Relaxed structures from a DFT study of F in place of O at the 180° domain wall on (010) in polar orthorhombic (Pca21) Hf0.5Zr0.5O2

They can include metastable forms and reference structures, such as a clean host or a free molecule. Learned potentials proposed many of the starting structures, and made any amorphous part.

The defect with the wall at one place (FHf36O143Zr36, charge +1), relaxed in r2SCAN+rVV10:
216
Lattice="5.0629 5.2509 0 -5.0629 5.2509 0 -0.0001 0.0004 45.5355" pbc="T T T"
O -1.246 4.096 0.005
O 3.816 4.095 0.004
O -3.775 6.317 0.017
O 1.288 6.316 0.017
Hf 0.068 2.56 1.213
Zr -2.416 5.345 1.241
Zr 2.647 5.345 1.242
Hf 0.068 7.811 1.214
O 1.79 1.958 2.236
O 1.791 7.208 2.236
O -0.739 0.824 2.279
O -0.739 6.075 2.279
O -0.828 3.487 2.783
O -3.361 4.546 2.836
O 1.702 4.546 2.836
O -0.828 8.738 2.783
Zr -2.534 2.806 3.884
Zr 2.529 2.806 3.884
Hf -0.004 5.143 3.904
Hf -0.004 10.394 3.905
O -1.244 1.47 4.898
O -3.79 6.487 4.895
O 1.272 6.487 4.895
O -1.244 6.721 4.898
O 1.272 3.87 5.25
O -1.244 4.086 5.248
O 3.819 4.086 5.248
O 1.272 9.121 5.25
Hf 0.008 2.509 6.251
Zr -2.521 5.447 6.257
Zr 2.542 5.447 6.257
Hf 0.008 7.76 6.251
O 1.813 1.984 7.243
O 1.813 7.235 7.243
O -0.709 0.774 7.27
O -0.709 6.025 7.27
O -0.707 3.398 7.93
O -0.707 8.649 7.93
O -3.249 4.613 7.956
O 1.814 4.613 7.956
Zr -2.523 2.826 8.933
Zr 2.54 2.826 8.933
Hf 0.007 5.137 8.941
Hf 0.007 10.388 8.941
O -1.251 1.466 9.952
O -3.8 6.501 9.95
O 1.263 6.502 9.95
O -1.251 6.716 9.952
O 1.272 3.865 10.304
O -1.245 4.105 10.301
O 3.818 4.105 10.301
O 1.272 9.116 10.304
Hf -0.012 2.528 11.288
Zr -2.54 5.44 11.306
Zr 2.522 5.44 11.306
Hf -0.012 7.779 11.288
O -0.848 0.88 12.422
O 1.684 1.924 12.369
O -0.848 6.131 12.422
O 1.683 7.175 12.369
O -0.748 3.465 12.917
O -0.747 8.715 12.918
O -3.283 4.592 12.96
O 1.78 4.592 12.96
Zr -2.427 2.738 13.947
Zr 2.636 2.738 13.948
Hf -5.001 5.204 13.976
Hf 0.062 5.204 13.976
O -1.272 1.494 15.205
O 1.283 3.713 15.184
O -1.233 4.197 15.217
O 3.83 4.197 15.218
O -3.825 6.417 15.231
O 1.238 6.417 15.231
O -1.271 6.745 15.205
O 1.283 8.964 15.184
Hf -0.043 2.717 16.392
Zr -2.61 5.171 16.412
Zr 2.453 5.172 16.411
Hf -0.043 7.968 16.393
O -1.774 3.314 17.439
O -1.775 8.565 17.44
O 0.751 4.468 17.477
O 0.751 9.72 17.477
O 0.794 1.82 18.018
O 0.793 7.071 18.019
O -1.736 5.965 18.064
O 3.327 5.967 18.063
Hf -0.001 0.141 19.083
Hf -0.002 5.388 19.085
Zr -2.537 7.725 19.065
Zr 2.528 7.726 19.066
O 1.246 3.817 20.104
O -1.269 4.039 20.104
O 3.793 4.04 20.102
O 1.247 9.075 20.105
O -1.292 1.411 20.465
O -3.841 6.451 20.47
O 1.223 6.455 20.465
O -1.293 6.662 20.468
Hf -0.021 2.776 21.436
Zr -2.554 5.087 21.436
Zr 2.508 5.088 21.432
Hf -0.025 8.036 21.422
O -1.842 3.295 22.443
O -1.838 8.55 22.448
O 0.671 4.525 22.457
O 0.681 9.768 22.479
O 0.66 7.156 23.144
O 0.666 1.903 23.165
O -1.862 5.915 23.18
O 3.207 5.911 23.17
Hf -0.032 0.159 24.137
Hf -0.025 5.426 24.114
Zr -2.553 7.706 24.122
Zr 2.479 7.703 24.105
O 1.229 3.862 25.099
O -1.282 4.021 25.121
O 3.776 4.026 25.156
O 1.232 9.097 25.151
O -1.316 1.407 25.504
O 1.211 6.458 25.526
O -1.301 6.65 25.528
O -3.861 6.49 25.569
Hf -0.069 2.838 26.366
Zr -2.562 5.082 26.497
Zr 2.503 5.081 26.495
Hf -0.028 8.025 26.491
O -1.829 3.292 27.484
O 0.678 4.462 27.507
O -1.848 8.534 27.514
O 0.681 9.792 27.532
F 0.641 1.902 28.162
O -1.872 5.92 28.22
O 3.264 5.908 28.197
O 0.672 7.118 28.18
Hf -0.02 5.365 29.193
Zr 2.511 7.67 29.185
Hf 5.012 5.291 29.253
Zr -2.465 7.696 29.252
O 1.231 3.768 30.151
O -1.29 3.994 30.165
O 3.78 3.977 30.195
O 1.222 9.019 30.187
O -1.266 1.355 30.55
O -3.812 6.411 30.465
O 1.248 6.4 30.543
O -1.254 6.612 30.577
Hf -0.02 2.739 31.55
Zr -2.549 5.04 31.567
Zr 2.498 5.049 31.597
Hf 0.009 7.973 31.594
O -1.837 3.247 32.512
O 0.682 4.482 32.54
O -1.83 8.496 32.519
O 0.686 9.738 32.539
O 0.719 1.838 33.195
O -1.806 5.877 33.245
O 0.727 7.088 33.231
O 3.253 5.881 33.253
Hf 0.012 0.114 34.264
Hf 0.009 5.36 34.272
Zr -2.522 7.661 34.254
Zr 2.549 7.668 34.266
O 1.252 3.792 35.205
O -1.263 3.981 35.211
O 3.801 3.981 35.206
O 1.254 9.045 35.206
O -1.238 1.352 35.6
O -3.789 6.424 35.592
O 1.276 6.424 35.602
O -1.241 6.601 35.597
Hf 0.013 2.742 36.605
Zr -2.524 5.04 36.614
Zr 2.543 5.037 36.611
Hf 0.01 7.992 36.602
O -1.814 3.248 37.559
O 0.709 4.483 37.585
O -1.814 8.497 37.558
O 0.707 9.735 37.585
O 0.72 1.849 38.263
O -1.803 5.88 38.291
O 3.26 5.881 38.29
O 0.716 7.103 38.265
Hf 0.013 0.112 39.297
Hf 0.014 5.363 39.297
Zr -2.519 7.672 39.293
Zr 2.543 7.672 39.292
O 1.259 3.787 40.27
O -1.256 3.996 40.269
O 3.807 3.996 40.269
O 1.259 9.038 40.27
O -1.239 1.376 40.631
O -3.786 6.406 40.629
O 1.277 6.405 40.63
O -1.239 6.627 40.632
Hf 0.028 2.728 41.641
Hf 0.028 7.979 41.641
Zr -2.505 5.062 41.662
Zr 2.558 5.062 41.662
O -1.7 3.308 42.675
O -4.235 4.403 42.723
O 0.828 4.403 42.723
O -1.7 8.559 42.675
O 0.772 1.804 43.255
O -1.756 5.905 43.295
O 3.307 5.905 43.295
O 0.773 7.055 43.255
Hf -0.025 0.061 44.334
Hf -0.025 5.311 44.334
Zr -2.599 7.77 44.312
Zr 2.464 7.77 44.312
O -1.226 1.548 45.512
O 1.263 3.769 45.505
O -1.226 6.799 45.512
O 1.263 9.021 45.506

The defect with the wall at one place (FHf36O143Zr36, charge +1), relaxed in r2SCAN+rVV10:
216
Lattice="5.0629 5.2509 0 -5.0629 5.2509 0 -0.0001 0.0004 45.5355" pbc="T T T"
O 1.207 3.757 0.007
O -1.303 4.089 0.033
O 3.76 4.089 0.033
O -3.902 6.306 0.017
O 1.161 6.306 0.017
O 1.207 9.008 0.007
Hf -0.031 2.538 1.188
Zr -2.525 5.331 1.208
Zr 2.537 5.331 1.208
Hf -0.029 7.788 1.189
O 1.695 1.935 2.243
O 1.699 7.189 2.24
O -0.829 6.039 2.28
O 4.234 6.039 2.279
O -0.869 3.433 2.816
O -0.869 8.686 2.816
O -3.401 4.538 2.862
O 1.66 4.537 2.862
Zr -2.601 2.777 3.863
Zr 2.46 2.778 3.86
Hf -0.074 5.114 3.881
Hf -0.07 10.368 3.879
O -1.323 1.434 4.911
O -3.869 6.462 4.911
O 1.192 6.461 4.901
O -1.327 6.686 4.909
O 1.22 3.837 5.269
O -1.297 4.056 5.265
O 3.767 4.055 5.261
O 1.219 9.091 5.267
Hf -0.054 2.473 6.236
Zr -2.586 5.414 6.235
Zr 2.479 5.41 6.228
Hf -0.063 7.732 6.224
O 1.74 7.194 7.239
O 1.745 1.943 7.275
O -0.765 5.995 7.276
O 4.292 5.989 7.283
O -0.751 3.359 7.942
O -0.743 8.61 7.949
O -3.285 4.591 7.978
O 1.779 4.583 7.974
Zr -2.591 2.778 8.89
Zr 2.502 2.794 8.93
Hf -0.023 5.105 8.908
Hf -0.036 10.351 8.936
O -1.314 1.426 9.923
O -3.847 6.468 10.026
O 1.216 6.458 9.952
O -1.302 6.669 9.952
O 1.237 3.825 10.343
O -1.281 4.035 10.298
O 3.787 4.057 10.326
O 1.243 9.077 10.308
Hf -0.113 2.499 11.235
Zr -2.529 5.347 11.253
Zr 2.502 5.42 11.306
Hf -0.031 7.727 11.303
O -0.705 0.774 12.304
F 1.803 2.003 12.306
O -0.777 6.015 12.326
O 1.792 7.22 12.293
O -0.728 3.39 12.955
O -3.277 4.642 12.986
O 1.787 4.563 13.011
O -0.75 8.646 12.986
Zr -2.552 2.827 13.999
Hf -0.024 5.132 14.003
Hf -0.02 10.389 14.001
Zr 2.552 2.891 14.125
O -3.799 6.547 14.926
O -1.264 1.454 14.97
O 1.255 6.514 14.966
O -1.252 6.713 14.991
O -1.277 4.079 15.34
O 1.235 9.155 15.348
O 1.24 3.919 15.398
O 3.78 4.076 15.373
Hf -0.024 2.505 16.363
Zr -2.546 5.461 16.367
Zr 2.51 5.483 16.39
Hf 0.004 7.752 16.377
O -0.697 0.759 17.336
O 1.819 2.006 17.298
O -0.7 6.005 17.343
O 1.824 7.262 17.317
O -0.723 3.394 18.027
O -0.718 8.642 18.031
O -3.263 4.622 18.05
O 1.807 4.627 18.069
Zr -2.558 2.841 19.071
Zr 2.502 2.832 19.055
Hf -0.03 5.131 19.067
Hf -0.03 10.381 19.064
O -1.275 1.448 20.008
O -3.822 6.519 20.004
O 1.24 6.522 20.007
O -1.277 6.699 20.01
O 1.222 3.893 20.405
O -1.294 4.071 20.402
O 3.768 4.07 20.4
O 1.222 9.151 20.405
Hf -0.032 2.502 21.401
Zr -2.564 5.461 21.412
Zr 2.499 5.457 21.41
Hf -0.034 7.755 21.401
O -0.728 0.76 22.385
O 1.791 1.997 22.36
O -0.729 6.013 22.386
O 1.793 7.249 22.358
O -0.738 3.391 23.066
O -3.28 4.617 23.094
O 1.783 4.617 23.093
O -0.739 8.642 23.067
Zr -2.567 2.824 24.09
Zr 2.496 2.825 24.092
Hf -0.037 5.132 24.095
Hf -0.037 10.383 24.095
O -1.286 1.457 25.07
O -3.833 6.5 25.07
O 1.229 6.5 25.07
O -1.286 6.708 25.071
O 1.215 3.869 25.434
O -1.3 4.09 25.43
O 3.762 4.091 25.431
O 1.215 9.119 25.433
Hf -0.056 2.518 26.439
Hf -0.055 7.769 26.439
Zr -2.585 5.434 26.459
Zr 2.478 5.434 26.459
O 1.671 1.937 27.476
O -0.858 6.095 27.524
O 4.205 6.095 27.524
O 1.671 7.187 27.476
O -0.8 3.441 28.055
O -3.335 4.593 28.096
O 1.728 4.593 28.096
O -0.8 8.692 28.056
Zr -2.493 2.728 29.109
Zr 2.57 2.727 29.109
Hf -0.005 5.185 29.132
Hf -0.005 10.436 29.132
O -1.297 1.476 30.307
O 1.197 3.698 30.312
O -3.851 6.402 30.343
O 1.212 6.402 30.342
O -1.297 6.727 30.307
O 1.197 8.949 30.312
O -1.317 4.18 30.353
O 3.746 4.18 30.353
Hf -0.102 2.688 31.546
Hf -0.102 7.939 31.546
Zr -2.68 5.151 31.573
Zr 2.383 5.151 31.573
O -1.827 3.287 32.571
O 0.702 4.426 32.614
O -1.827 8.538 32.571
O 0.702 9.676 32.614
O 0.783 1.764 33.122
O 0.783 7.015 33.122
O -1.747 5.95 33.174
O 3.316 5.95 33.174
Hf -0.039 0.104 34.237
Hf -0.039 5.355 34.237
Zr -2.572 7.693 34.217
Zr 2.491 7.693 34.217
O 1.2 3.779 35.234
O -1.316 4.012 35.231
O 3.747 4.012 35.231
O 1.2 9.029 35.234
O -1.318 1.378 35.586
O -3.866 6.414 35.585
O 1.197 6.414 35.585
O -1.318 6.629 35.586
Hf -0.056 2.74 36.583
Zr -2.589 5.053 36.589
Zr 2.474 5.053 36.589
Hf -0.056 7.991 36.583
O -1.862 3.265 37.579
O 0.66 4.476 37.606
O -1.862 8.516 37.579
O 0.66 9.727 37.606
O 0.653 1.852 38.266
O -1.868 5.888 38.292
O 3.195 5.888 38.292
O 0.653 7.103 38.266
Hf -0.062 0.113 39.273
Hf -0.062 5.364 39.273
Zr -2.595 7.676 39.265
Zr 2.468 7.676 39.265
O 1.195 3.785 40.288
O -1.32 4.001 40.286
O 3.743 4.001 40.286
O 1.195 9.036 40.288
O -1.33 1.386 40.639
O -3.876 6.397 40.636
O 1.187 6.397 40.636
O -1.33 6.637 40.639
Hf -0.047 2.724 41.62
Zr -2.581 5.062 41.639
Zr 2.482 5.062 41.638
Hf -0.048 7.975 41.62
O -1.74 3.33 42.707
O -1.74 8.581 42.707
O 0.791 4.369 42.761
O 0.791 9.619 42.761
O 0.682 1.786 43.252
O -1.845 5.913 43.294
O 3.217 5.913 43.294
O 0.682 7.036 43.252
Zr 2.358 2.516 44.279
Hf -0.13 5.299 44.307
Hf 4.933 5.299 44.307
Zr 2.357 7.766 44.278
O -1.356 1.541 45.519
O -1.356 6.792 45.52

The defect with the wall at one place (FHf36O143Zr36, charge +1), relaxed in r2SCAN+rVV10:
216
Lattice="5.0629 5.2509 0 -5.0629 5.2509 0 -0.0001 0.0004 45.5355" pbc="T T T"
O -1.251 4.104 0.013
O 3.812 4.104 0.013
O -3.805 6.326 0.015
O 1.258 6.326 0.015
Hf 0.047 2.566 1.2
Zr -2.439 5.353 1.226
Zr 2.624 5.353 1.226
Hf 0.047 7.817 1.2
O 1.773 1.968 2.232
O 1.773 7.219 2.232
O -0.756 0.826 2.274
O -0.756 6.077 2.274
O -0.828 3.482 2.791
O -3.362 4.56 2.841
O 1.701 4.56 2.841
O -0.828 8.733 2.791
Zr -2.545 2.812 3.872
Zr 2.518 2.812 3.872
Hf -0.016 5.148 3.892
Hf -0.016 10.399 3.892
O -1.261 1.473 4.897
O -3.808 6.494 4.895
O 1.255 6.494 4.895
O -1.261 6.724 4.898
O -1.251 4.091 5.25
O 1.264 3.874 5.251
O 3.812 4.091 5.25
O 1.264 9.125 5.251
Hf -0.004 2.514 6.239
Zr -2.534 5.45 6.244
Zr 2.529 5.45 6.244
Hf -0.004 7.765 6.239
O 1.797 1.985 7.245
O 1.797 7.236 7.244
O -0.725 0.781 7.272
O -0.725 6.032 7.272
O -0.713 3.4 7.929
O -0.713 8.65 7.93
O -3.256 4.617 7.956
O 1.808 4.617 7.956
Zr -2.53 2.829 8.92
Zr 2.534 2.829 8.92
Hf 0.001 5.14 8.929
Hf 0.001 10.391 8.929
O -1.264 1.469 9.955
O -3.811 6.502 9.954
O 1.251 6.503 9.953
O -1.263 6.72 9.958
O 1.27 3.864 10.304
O -1.247 4.112 10.299
O 3.816 4.112 10.3
O 1.271 9.116 10.304
Hf -0.02 2.531 11.276
Zr -2.548 5.441 11.297
Zr 2.514 5.442 11.296
Hf -0.018 7.782 11.278
O 1.657 1.912 12.381
O -0.874 6.149 12.438
O 4.191 6.147 12.434
O 1.662 7.167 12.377
O -0.754 3.475 12.908
O -0.752 8.727 12.911
O -3.288 4.589 12.957
O 1.775 4.587 12.954
Zr -2.421 2.737 13.933
Zr -2.419 7.987 13.928
Hf -4.997 5.21 13.963
Hf 0.064 5.203 13.963
O -1.288 1.498 15.212
O 1.295 3.703 15.18
O -1.222 4.196 15.215
O 3.842 4.198 15.216
O 1.221 6.414 15.236
O -1.291 6.748 15.218
O 1.294 8.962 15.185
O -3.844 6.408 15.252
Hf -0.038 2.714 16.387
Zr -2.607 5.166 16.402
Zr 2.454 5.171 16.395
Hf -0.047 7.973 16.375
O -1.775 3.312 17.438
O -1.773 8.567 17.447
O 0.741 4.477 17.458
O 0.755 9.717 17.489
O 0.778 1.829 18.043
O 0.774 7.076 18.016
O -1.756 5.962 18.072
O 3.315 5.958 18.059
Zr 2.498 7.725 19.044
Hf -0.011 0.14 19.087
Hf -0.001 5.404 19.062
Zr -2.532 7.724 19.064
O 1.239 3.839 20.07
O -1.27 4.042 20.095
O 3.786 4.048 20.129
O 1.243 9.075 20.124
O -1.312 1.423 20.439
O 1.214 6.444 20.465
O -3.859 6.474 20.513
O -1.296 6.664 20.469
Hf -0.065 2.829 21.328
Zr -2.556 5.087 21.456
Zr 2.506 5.089 21.455
Hf -0.024 8.02 21.451
O -1.814 3.295 22.452
O -4.365 4.537 22.5
O 0.692 4.459 22.473
O -1.834 8.539 22.481
F 0.661 1.898 23.116
O 0.691 7.112 23.133
O -1.855 5.926 23.175
O 3.284 5.916 23.15
Zr 2.519 7.673 24.144
Hf 5.02 5.29 24.212
Hf -0.014 5.364 24.151
Zr -2.458 7.7 24.212
O 1.238 3.769 25.115
O -1.284 3.999 25.13
O 3.786 3.98 25.159
O 1.228 9.019 25.15
O -3.806 6.412 25.425
O -1.261 1.358 25.511
O 1.253 6.4 25.503
O -1.248 6.617 25.537
Hf -0.017 2.742 26.511
Zr -2.545 5.043 26.527
Zr 2.502 5.051 26.556
Hf 0.013 7.976 26.554
O -1.834 3.25 27.475
O 0.685 4.486 27.502
O -1.827 8.499 27.481
O 0.69 9.742 27.5
O 0.722 1.841 28.157
O -1.803 5.88 28.207
O 3.255 5.885 28.216
O 0.729 7.092 28.194
Hf 0.015 0.118 29.224
Hf 0.012 5.364 29.232
Zr -2.519 7.664 29.213
Zr 2.551 7.671 29.227
O 1.255 3.797 30.165
O -1.26 3.982 30.17
O 3.804 3.982 30.166
O 1.256 9.05 30.166
O -1.237 1.353 30.563
O -3.788 6.43 30.554
O 1.277 6.43 30.566
O -1.24 6.602 30.561
Hf 0.012 2.748 31.563
Zr -2.524 5.041 31.572
Zr 2.543 5.038 31.57
Hf 0.01 7.998 31.56
O -1.824 3.246 32.512
O 0.698 4.494 32.538
O -1.825 8.495 32.511
O 0.696 9.745 32.538
O 0.713 1.858 33.23
O 0.709 7.112 33.232
O -1.81 5.879 33.258
O 3.253 5.88 33.257
Hf 0.018 0.122 34.258
Hf 0.019 5.373 34.257
Zr -2.514 7.669 34.253
Zr 2.548 7.669 34.252
O 1.265 3.805 35.208
O -1.252 3.984 35.207
O 3.811 3.984 35.207
O 1.264 9.056 35.209
O -1.238 1.356 35.603
O -3.785 6.433 35.602
O 1.278 6.433 35.602
O -1.238 6.607 35.604
Hf 0.016 2.75 36.592
Zr -2.515 5.044 36.601
Zr 2.547 5.044 36.601
Hf 0.016 8.001 36.592
O -1.81 3.256 37.559
O 0.711 4.49 37.586
O -1.809 8.507 37.559
O 0.711 9.741 37.586
O 0.711 1.862 38.267
O -1.81 5.886 38.293
O 3.253 5.886 38.293
O 0.711 7.113 38.267
Hf 0.009 0.12 39.285
Hf 0.009 5.371 39.285
Zr -2.525 7.679 39.281
Zr 2.538 7.679 39.281
O 1.258 3.795 40.271
O -1.257 4.003 40.27
O 3.805 4.003 40.27
O 1.258 9.046 40.272
O -1.25 1.384 40.633
O -3.797 6.412 40.63
O 1.266 6.412 40.63
O -1.25 6.635 40.633
Hf 0.022 2.735 41.629
Zr -2.511 5.069 41.65
Zr 2.551 5.068 41.649
Hf 0.021 7.986 41.629
O -1.699 3.32 42.68
O -4.232 4.401 42.73
O 0.83 4.401 42.73
O -1.698 8.571 42.68
O 0.756 1.807 43.252
O -1.773 5.912 43.293
O 3.29 5.912 43.293
O 0.756 7.058 43.252
Hf -0.044 0.066 44.322
Hf -0.044 5.317 44.322
Zr -2.621 7.779 44.296
Zr 2.442 7.778 44.296
O -1.256 1.556 45.509
O 1.257 3.778 45.51
O -1.256 6.807 45.509
O 1.257 9.029 45.511

The defect with the wall at one place (FHf36O143Zr36, charge +1), relaxed in r2SCAN+rVV10:
216
Lattice="5.0629 5.2509 0 -5.0629 5.2509 0 -0.0001 0.0004 45.5355" pbc="T T T"
O -1.255 4.106 0.017
O 3.808 4.106 0.017
O -3.81 6.328 0.016
O 1.252 6.328 0.016
Hf 0.041 2.57 1.199
Zr -2.442 5.359 1.226
Zr 2.621 5.359 1.226
Hf 0.041 7.821 1.199
O 1.771 1.978 2.229
O 1.771 7.229 2.229
O -0.758 0.831 2.272
O -0.758 6.082 2.272
O -0.831 3.487 2.794
O -3.365 4.571 2.844
O 1.698 4.571 2.844
O -0.831 8.738 2.794
Zr -2.554 2.822 3.871
Zr 2.509 2.822 3.871
Hf -0.024 5.155 3.893
Hf -0.024 10.406 3.893
O -1.27 1.48 4.893
O -3.817 6.507 4.891
O 1.246 6.507 4.891
O -1.27 6.731 4.893
O 1.255 3.888 5.253
O -1.26 4.097 5.252
O 3.802 4.097 5.252
O 1.255 9.139 5.253
Hf -0.013 2.522 6.236
Zr -2.542 5.464 6.24
Zr 2.521 5.464 6.24
Hf -0.013 7.773 6.236
O 1.804 2.006 7.231
O 1.804 7.257 7.231
O -0.717 0.782 7.258
O -0.718 6.033 7.258
O -0.715 3.404 7.936
O -0.715 8.655 7.937
O -3.258 4.638 7.963
O 1.805 4.638 7.963
Zr -2.551 2.85 8.92
Zr 2.512 2.85 8.92
Hf -0.019 5.146 8.93
Hf -0.02 10.397 8.93
O 1.234 1.287 9.923
O -1.282 1.465 9.924
O 1.233 6.538 9.924
O -1.282 6.716 9.926
O 1.249 3.908 10.315
O -1.268 4.095 10.312
O 3.795 4.095 10.314
O 1.249 9.16 10.315
Hf -0.026 2.527 11.265
Zr -2.554 5.477 11.27
Zr 2.508 5.477 11.271
Hf -0.024 7.778 11.267
O -0.732 0.797 12.305
O 1.786 2.008 12.28
O -0.736 6.051 12.308
O 1.79 7.261 12.277
O -0.71 3.413 12.975
O -3.253 4.648 13.005
O 1.812 4.647 13.004
O -0.706 8.662 12.981
Zr -2.538 2.858 13.95
Zr 2.525 2.852 13.949
Hf -0.008 5.159 13.959
Hf -0.004 10.413 13.959
O -1.275 1.494 14.989
O -3.822 6.525 15.002
O 1.235 6.533 14.989
O -1.28 6.741 15.001
O 1.264 3.885 15.342
O -1.257 4.142 15.336
O 3.81 4.134 15.339
O 1.266 9.14 15.354
Hf -0.031 2.552 16.31
Zr -2.562 5.464 16.34
Zr 2.51 5.467 16.317
Hf -0.036 7.809 16.299
O 1.624 1.933 17.448
O 1.62 7.174 17.419
O -0.889 0.925 17.469
O -0.912 6.208 17.499
O -0.785 3.524 17.92
O -3.299 4.629 18.018
O 1.774 4.609 17.976
O -0.745 8.773 17.953
Zr -2.45 2.77 18.932
Zr -2.382 8.007 18.949
Hf -5.023 5.244 19.026
Hf 0.078 5.228 18.977
O -1.299 1.525 20.168
O 1.287 3.698 20.185
O -1.2 4.199 20.248
O 1.285 8.955 20.231
O 3.829 4.218 20.286
O 1.21 6.396 20.291
O -1.305 6.759 20.261
O -3.887 6.397 20.396
Hf -0.091 2.733 21.329
Hf -0.044 7.96 21.442
Zr -2.589 5.14 21.458
Zr 2.417 5.154 21.48
O -1.764 3.287 22.474
O 0.749 4.395 22.517
O -4.287 4.479 22.549
O -1.769 8.544 22.528
O 0.822 7.007 23.026
F 0.779 1.835 23.053
O -1.757 5.958 23.112
O 3.416 5.962 23.055
Hf 0 5.329 24.142
Zr 2.542 7.674 24.122
Hf 5.036 5.258 24.201
Zr -2.445 7.706 24.206
O 1.237 3.734 25.132
O -1.283 4.002 25.135
O 3.783 3.987 25.172
O 1.231 8.972 25.158
O -3.796 6.374 25.405
O -1.257 1.353 25.486
O 1.259 6.368 25.473
O -1.239 6.615 25.517
Hf -0.017 2.718 26.512
Zr -2.543 5.031 26.528
Zr 2.5 5.043 26.559
Hf 0.016 7.954 26.555
O -1.82 3.237 27.479
O 0.696 4.463 27.509
O -1.813 8.489 27.488
O 0.704 9.719 27.505
O 0.742 1.817 28.147
O -1.784 5.871 28.197
O 3.276 5.876 28.208
O 0.754 7.065 28.181
Hf 0.023 0.101 29.222
Hf 0.019 5.347 29.23
Zr -2.512 7.651 29.211
Zr 2.56 7.657 29.226
O 1.261 3.781 30.166
O -1.255 3.971 30.171
O 3.81 3.971 30.167
O 1.262 9.033 30.167
O -1.231 1.341 30.561
O -3.783 6.414 30.552
O 1.283 6.415 30.563
O -1.234 6.59 30.558
Hf 0.017 2.735 31.563
Zr -2.519 5.029 31.572
Zr 2.549 5.026 31.57
Hf 0.015 7.984 31.559
O -1.818 3.234 32.513
O 0.703 4.482 32.539
O -1.818 8.483 32.512
O 0.701 9.733 32.538
O 0.719 1.846 33.229
O 0.714 7.1 33.231
O -1.805 5.869 33.257
O 3.258 5.869 33.256
Hf 0.022 0.111 34.257
Hf 0.023 5.362 34.257
Zr -2.51 7.659 34.253
Zr 2.551 7.659 34.252
O 1.268 3.795 35.209
O -1.249 3.975 35.207
O 3.814 3.974 35.208
O 1.268 9.047 35.209
O -1.236 1.347 35.603
O -3.783 6.423 35.602
O 1.28 6.423 35.602
O -1.235 6.598 35.604
Hf 0.018 2.741 36.591
Zr -2.513 5.036 36.601
Zr 2.55 5.036 36.601
Hf 0.019 7.992 36.591
O -1.808 3.248 37.56
O 0.713 4.482 37.587
O -1.807 8.499 37.56
O 0.713 9.733 37.587
O 0.712 1.855 38.267
O -1.809 5.879 38.294
O 3.254 5.879 38.294
O 0.713 7.105 38.267
Hf 0.009 0.113 39.285
Hf 0.009 5.364 39.285
Zr -2.525 7.673 39.281
Zr 2.538 7.673 39.281
O 1.258 3.79 40.272
O -1.257 3.997 40.271
O 3.806 3.997 40.271
O 1.258 9.041 40.272
O -1.251 1.379 40.633
O -3.798 6.406 40.631
O 1.265 6.406 40.631
O -1.251 6.63 40.633
Hf 0.02 2.731 41.628
Zr -2.512 5.064 41.65
Zr 2.551 5.064 41.65
Hf 0.02 7.982 41.628
O -1.7 3.316 42.68
O -4.234 4.397 42.732
O 0.829 4.397 42.731
O -1.7 8.567 42.68
O 0.753 1.803 43.251
O -1.777 5.908 43.294
O 3.286 5.908 43.294
O 0.753 7.054 43.251
Hf -0.046 0.065 44.322
Zr 2.436 2.527 44.295
Hf -0.046 5.316 44.322
Zr 2.436 7.778 44.295
O -1.261 1.559 45.507
O 1.253 3.78 45.508
O -1.261 6.809 45.507
O 1.253 9.032 45.508
